Relaxed structures from a DFT study of Cu at the Σ3 (111)[1-10] symmetric tilt grain boundary in bcc Mo

They can include metastable forms and reference structures, such as a clean host or a free molecule. Learned potentials proposed many of the starting structures, and made any amorphous part.

A slab (CuMo119), relaxed in r2SCAN with the first 20 atoms held:
120
Lattice="8.9117 0 0 4.4559 7.7178 0 0 0 39.11" pbc="T T F"
Mo 5.629 3.098 18.113
Mo 10.085 3.098 18.113
Mo 7.857 6.957 18.113
Mo 12.313 6.957 18.113
Mo 1.177 0.522 18.783
Mo 5.633 0.522 18.783
Mo 3.405 4.381 18.783
Mo 7.861 4.381 18.783
Mo 3.335 1.945 20.019
Mo 7.791 1.945 20.019
Mo 5.563 5.804 20.019
Mo 10.019 5.804 20.019
Mo 1.04 0.786 21.205
Mo 5.496 0.786 21.205
Mo 3.268 4.644 21.205
Mo 7.724 4.644 21.205
Mo 5.498 3.351 21.928
Mo 9.954 3.351 21.928
Mo 7.726 7.21 21.928
Mo 12.182 7.21 21.928
Mo 3.407 1.809 6.505
Mo 7.863 1.809 6.504
Mo 5.635 5.668 6.505
Mo 10.091 5.668 6.504
Mo 5.635 3.1 7.224
Mo 10.091 3.1 7.224
Mo 7.863 6.959 7.224
Mo 12.319 6.959 7.224
Mo 1.179 0.526 7.934
Mo 5.635 0.526 7.934
Mo 3.407 4.385 7.934
Mo 7.863 4.384 7.934
Mo 3.408 1.813 8.955
Mo 7.863 1.813 8.955
Mo 5.635 5.672 8.955
Mo 10.091 5.672 8.955
Mo 5.635 3.098 9.843
Mo 10.091 3.098 9.843
Mo 7.863 6.957 9.843
Mo 12.319 6.957 9.843
Mo 1.179 0.527 10.79
Mo 5.635 0.526 10.79
Mo 3.407 4.386 10.79
Mo 7.863 4.386 10.79
Mo 3.407 1.813 11.692
Mo 7.863 1.813 11.692
Mo 5.635 5.672 11.692
Mo 10.091 5.672 11.692
Mo 5.635 3.095 12.616
Mo 10.091 3.095 12.616
Mo 7.863 6.954 12.616
Mo 12.319 6.954 12.616
Mo 1.179 0.522 13.511
Mo 5.635 0.522 13.51
Mo 3.407 4.381 13.511
Mo 7.863 4.381 13.511
Mo 3.408 1.806 14.421
Mo 7.863 1.806 14.421
Mo 5.636 5.664 14.421
Mo 10.091 5.665 14.421
Mo 5.636 3.093 15.321
Mo 10.092 3.093 15.321
Mo 7.864 6.952 15.321
Mo 12.32 6.952 15.321
Mo 1.177 0.527 16.22
Mo 5.632 0.527 16.221
Mo 3.405 4.386 16.221
Mo 7.86 4.386 16.221
Mo 3.407 1.803 17.155
Mo 7.863 1.803 17.154
Mo 5.635 5.663 17.154
Mo 10.091 5.662 17.154
Mo 3.264 2.072 22.862
Mo 7.724 2.072 22.862
Mo 5.494 5.935 22.863
Mo 9.95 5.932 22.864
Mo 1.042 0.781 23.799
Mo 5.499 0.779 23.795
Mo 3.269 4.641 23.795
Mo 7.728 4.641 23.794
Mo 5.495 3.358 24.671
Mo 9.951 3.357 24.682
Mo 7.722 7.217 24.681
Mo 12.18 7.218 24.682
Mo 3.275 2.074 25.585
Mo 7.716 2.074 25.585
Mo 5.496 5.921 25.585
Mo 9.951 5.928 25.585
Mo 1.041 0.782 26.494
Mo 5.497 0.782 26.495
Mo 3.268 4.641 26.495
Mo 7.726 4.641 26.495
Mo 5.497 3.356 27.416
Mo 9.953 3.354 27.404
Mo 7.724 7.216 27.404
Mo 12.182 7.216 27.404
Mo 3.265 2.067 28.322
Mo 7.73 2.066 28.322
Mo 5.497 5.933 28.321
Mo 9.953 5.929 28.331
Mo 1.042 0.782 29.257
Mo 5.498 0.779 29.262
Mo 3.268 4.641 29.26
Mo 7.728 4.641 29.26
Mo 5.498 3.354 30.114
Mo 9.954 3.333 30.16
Mo 7.707 7.223 30.159
Mo 12.201 7.223 30.159
Mo 3.302 2.082 31.123
Mo 7.695 2.082 31.123
Mo 5.499 5.89 31.126
Mo 9.954 5.925 31.071
Mo 5.498 0.729 31.867
Mo 1.043 0.784 31.881
Mo 3.225 4.664 31.864
Mo 7.771 4.664 31.865
Mo 9.955 3.326 32.613
Cu 5.498 3.354 32.578
Mo 7.705 7.221 32.611
Mo 12.204 7.221 32.61
